Relaxed surfaces of NiPb (P4/nmm)

Miller indices refer to the conventional cell with roughly a = 3.6 Å, c = 6.4 Å. A slab's termination, or an adsorbate's site, needn't be the most stable one. Unless it was free, the lattice is the bulk crystal's, which may come from another functional.

A (001) slab (4 Ni and 4 Pb atoms), relaxed in RPBE:
8
Lattice="3.4954 0 0 0 3.4954 0 0 0 25.4923" pbc="T T F"
Pb 0.874 0.874 7.028
Ni 2.622 0.874 9.146
Ni 0.874 2.622 9.146
Pb 2.622 2.622 11.262
Pb 0.874 0.874 14.231
Ni 2.622 0.874 16.346
Ni 0.874 2.622 16.346
Pb 2.622 2.622 18.464

A (001) slab with H added as an adsorbate (1 H, 16 Ni and 16 Pb atoms), relaxed in RPBE with the first 20 atoms held:
33
Lattice="6.9908 0 0 0 6.9908 0 0 0 25.4923" pbc="T T F"
Pb 0.874 0.874 5.778
Pb 4.369 0.874 5.778
Pb 0.874 4.369 5.778
Pb 4.369 4.369 5.778
Ni 2.622 0.874 7.896
Ni 6.117 0.874 7.896
Ni 0.874 2.622 7.896
Ni 4.369 2.622 7.896
Ni 2.622 4.369 7.896
Ni 6.117 4.369 7.896
Ni 0.874 6.117 7.896
Ni 4.369 6.117 7.896
Pb 2.622 2.622 10.012
Pb 6.117 2.622 10.012
Pb 2.622 6.117 10.012
Pb 6.117 6.117 10.012
Pb 0.874 0.874 12.981
Pb 4.369 0.874 12.981
Pb 0.874 4.369 12.981
Pb 4.369 4.369 12.981
Ni 4.369 2.624 15.117
Ni 2.624 4.369 15.117
Ni 6.115 4.369 15.117
Ni 4.369 6.115 15.117
Ni 2.633 0.874 15.162
Ni 6.105 0.874 15.162
Ni 0.874 2.633 15.162
Ni 0.874 6.105 15.162
H 0.874 0.874 15.544
Pb 2.653 2.653 17.278
Pb 6.085 2.653 17.278
Pb 2.653 6.085 17.278
Pb 6.085 6.085 17.278

A (001) slab (16 Ni and 16 Pb atoms), relaxed in RPBE with the first 20 atoms held:
32
Lattice="6.9908 0 0 0 6.9908 0 0 0 25.4923" pbc="T T F"
Pb 0.874 0.874 5.778
Pb 4.369 0.874 5.778
Pb 0.874 4.369 5.778
Pb 4.369 4.369 5.778
Ni 2.622 0.874 7.896
Ni 6.117 0.874 7.896
Ni 0.874 2.622 7.896
Ni 4.369 2.622 7.896
Ni 2.622 4.369 7.896
Ni 6.117 4.369 7.896
Ni 0.874 6.117 7.896
Ni 4.369 6.117 7.896
Pb 2.622 2.622 10.012
Pb 6.117 2.622 10.012
Pb 2.622 6.117 10.012
Pb 6.117 6.117 10.012
Pb 0.874 0.874 12.981
Pb 4.369 0.874 12.981
Pb 0.874 4.369 12.981
Pb 4.369 4.369 12.981
Ni 2.624 0.874 15.122
Ni 6.114 0.874 15.122
Ni 0.874 2.624 15.122
Ni 4.369 2.622 15.109
Ni 2.622 4.369 15.109
Ni 6.116 4.369 15.109
Ni 0.874 6.114 15.122
Ni 4.369 6.116 15.109
Pb 2.627 2.627 17.245
Pb 6.112 2.627 17.245
Pb 2.627 6.112 17.245
Pb 6.112 6.112 17.245
